Relaxed crystal structures

Co2P (Pnma), no spin, relaxed in r2SCAN:
{"group": "Pnma", "cell": {"a": 5.473, "b": 3.47, "c": 6.52}, "sites": [["Co", "4c", 0.8562, 0.25, 0.0654], ["Co", "4c", 0.9666, 0.25, 0.6675], ["P", "4c", 0.2488, 0.25, 0.1214]]}
